Relaxed structures from a DFT study of atomic O adsorbed on hydroxylated wurtzite ZnO(0001), with 5.6 bridging OH per nm²

They can include metastable forms and reference structures, such as a clean host or a free molecule. Learned potentials proposed many of the starting structures, and made any amorphous part.

A slab (H12O55Zn48), relaxed in r2SCAN+rVV10 with the first 54 atoms held:
115
Lattice="11.174 0 0 -5.587 9.677 0 0 0 29" pbc="T T F"
H 0.863 1.576 5
H 6.45 1.576 5
H 0.863 4.802 5
H 6.45 4.801 5
H 0.863 8.027 5
H 6.45 8.027 5
O 0.86 1.577 5.964
O 6.447 1.577 5.964
O 3.672 3.197 5.997
O 9.259 3.197 5.997
O 0.86 4.803 5.964
O 6.447 4.803 5.964
O -1.915 6.423 5.997
O 3.672 6.423 5.997
O 0.86 8.028 5.964
O 6.447 8.029 5.964
O -1.915 9.648 5.997
O 3.672 9.649 5.997
Zn 4.475 1.585 6.592
Zn 10.062 1.585 6.592
Zn 1.898 3.19 6.626
Zn 7.486 3.19 6.626
Zn -1.112 4.81 6.592
Zn 4.475 4.81 6.592
Zn -3.688 6.416 6.626
Zn 1.899 6.416 6.626
Zn -1.112 8.036 6.592
Zn 4.475 8.036 6.592
Zn -3.688 9.642 6.626
Zn 1.898 9.642 6.626
O 4.606 1.587 8.586
O 10.193 1.587 8.586
O 1.752 3.179 8.559
O 7.339 3.179 8.559
O -0.981 4.812 8.586
O 4.606 4.812 8.586
O 1.752 6.405 8.559
O 7.339 6.405 8.559
O -0.981 8.038 8.586
O 4.606 8.038 8.586
O -3.836 9.63 8.559
O 1.752 9.63 8.559
Zn 3.638 3.2 9.166
Zn 9.225 3.2 9.166
Zn -1.949 6.425 9.166
Zn 3.638 6.425 9.166
Zn -1.949 9.651 9.166
Zn 3.638 9.651 9.166
Zn 0.864 1.565 9.272
Zn 6.451 1.565 9.272
Zn 0.864 4.791 9.272
Zn 6.451 4.79 9.272
Zn 0.864 8.016 9.272
Zn 6.451 8.016 9.272
O 3.599 3.188 11.117
O 9.18 3.221 11.139
O -2.008 6.437 11.124
O 3.578 6.419 11.134
O -1.991 9.627 11.126
O 3.598 9.664 11.127
O 0.886 1.544 11.222
O 6.478 1.595 11.221
O 0.872 4.783 11.248
O 6.467 4.788 11.221
O 0.9 8.023 11.248
O 6.452 8.029 11.221
Zn 4.563 1.566 11.679
Zn 10.149 1.605 11.689
Zn -1.052 4.841 11.727
Zn 4.561 4.804 11.683
Zn -1.028 8.025 11.726
Zn 4.548 8.039 11.694
Zn 1.798 3.147 11.9
Zn 1.782 6.393 11.941
Zn 7.352 6.412 11.927
Zn 1.792 9.671 11.92
Zn 7.375 3.196 11.976
Zn -3.789 9.615 11.956
O 4.533 1.555 13.592
O 10.141 1.657 13.619
O 4.499 4.803 13.606
O 4.47 8.054 13.622
O -1.064 4.934 13.668
O -0.979 8.004 13.655
O 7.408 0.04 13.927
O 1.824 3.094 13.901
O 7.29 6.413 13.892
O -3.762 9.587 13.948
O 7.402 3.212 13.976
O 1.764 6.34 14.019
Zn 9.317 0.037 14.313
Zn 3.73 3.163 14.304
Zn -1.86 3.271 14.343
Zn 3.717 6.414 14.339
Zn 0.727 4.662 14.402
Zn -2.002 6.492 14.425
Zn 0.841 8.06 14.371
Zn -1.844 9.612 14.373
Zn 0.714 1.521 14.544
Zn 6.247 1.598 14.599
Zn 6.246 4.808 14.568
Zn 6.24 8.02 14.56
O 10.891 0.018 15.674
O 5.269 3.207 15.678
O -0.25 3.327 15.681
O 5.27 6.437 15.703
O 5.117 0.234 15.862
O 0.208 8.642 16.224
O -1.577 6.886 16.269
H -0.587 7.989 16.381
H 10.778 0.073 16.626
H 5.151 3.062 16.62
H -0.371 3.543 16.61
H 5.13 6.436 16.654
H -2.262 6.808 16.935

A slab (H12O55Zn48), relaxed in r2SCAN+rVV10 with the first 54 atoms held:
115
Lattice="11.174 0 0 -5.587 9.677 0 0 0 29" pbc="T T F"
H 0.863 1.576 5
H 6.45 1.576 5
H 0.863 4.802 5
H 6.45 4.801 5
H 0.863 8.027 5
H 6.45 8.027 5
O 0.86 1.577 5.964
O 6.447 1.577 5.964
O 3.672 3.197 5.997
O 9.259 3.197 5.997
O 0.86 4.803 5.964
O 6.447 4.803 5.964
O -1.915 6.423 5.997
O 3.672 6.423 5.997
O 0.86 8.028 5.964
O 6.447 8.029 5.964
O -1.915 9.648 5.997
O 3.672 9.649 5.997
Zn 4.475 1.585 6.592
Zn 10.062 1.585 6.592
Zn 1.898 3.19 6.626
Zn 7.486 3.19 6.626
Zn -1.112 4.81 6.592
Zn 4.475 4.81 6.592
Zn -3.688 6.416 6.626
Zn 1.899 6.416 6.626
Zn -1.112 8.036 6.592
Zn 4.475 8.036 6.592
Zn -3.688 9.642 6.626
Zn 1.898 9.642 6.626
O 4.606 1.587 8.586
O 10.193 1.587 8.586
O 1.752 3.179 8.559
O 7.339 3.179 8.559
O -0.981 4.812 8.586
O 4.606 4.812 8.586
O 1.752 6.405 8.559
O 7.339 6.405 8.559
O -0.981 8.038 8.586
O 4.606 8.038 8.586
O -3.836 9.63 8.559
O 1.752 9.63 8.559
Zn 3.638 3.2 9.166
Zn 9.225 3.2 9.166
Zn -1.949 6.425 9.166
Zn 3.638 6.425 9.166
Zn -1.949 9.651 9.166
Zn 3.638 9.651 9.166
Zn 0.864 1.565 9.272
Zn 6.451 1.565 9.272
Zn 0.864 4.791 9.272
Zn 6.451 4.79 9.272
Zn 0.864 8.016 9.272
Zn 6.451 8.016 9.272
O 3.612 3.171 11.128
O 9.175 3.225 11.139
O -2.005 6.433 11.127
O 3.562 6.409 11.139
O -1.997 9.631 11.131
O 3.623 9.659 11.116
O 0.885 1.567 11.215
O 6.472 1.598 11.219
O 6.461 4.791 11.225
O 0.892 8.027 11.239
O 6.451 8.013 11.215
O 0.88 4.795 11.254
Zn 4.569 1.554 11.717
Zn 10.148 1.609 11.683
Zn -1.044 4.838 11.726
Zn 4.554 4.801 11.694
Zn -1.028 8.026 11.725
Zn 4.546 8.022 11.69
Zn 1.807 3.16 11.908
Zn 7.358 6.407 11.937
Zn -3.818 9.62 11.916
Zn 1.809 9.669 11.884
Zn 7.369 3.196 11.976
Zn 1.769 6.414 11.97
O 4.561 1.491 13.65
O 10.15 1.665 13.61
O 4.487 4.787 13.621
O 4.482 8.018 13.615
O -1.048 4.918 13.671
O -1.002 8.019 13.656
O 7.486 0.049 13.848
O 1.85 3.114 13.91
O 7.312 6.406 13.906
O -3.849 9.599 13.899
O 7.398 3.214 13.978
O 1.726 6.409 14.06
Zn 9.359 0.02 14.292
Zn 3.757 3.128 14.326
Zn -1.862 3.263 14.328
Zn 3.689 6.404 14.345
Zn -1.961 9.6 14.303
Zn 0.746 4.689 14.413
Zn -1.974 6.478 14.426
Zn 0.79 8.167 14.432
Zn 0.704 1.552 14.554
Zn 6.303 1.56 14.618
Zn 6.242 4.803 14.572
Zn 6.234 7.999 14.558
O 10.893 0.005 15.678
O 5.291 3.155 15.695
O -0.229 3.307 15.674
O 5.261 6.409 15.702
O 0.282 9.545 15.855
O -1.443 6.954 16.228
O -1.16 9.451 16.192
H -1.265 8.426 16.354
H 10.74 0.033 16.626
H 5.153 3.045 16.64
H -0.305 3.425 16.625
H 5.148 6.407 16.656
H -1.815 6.501 16.986
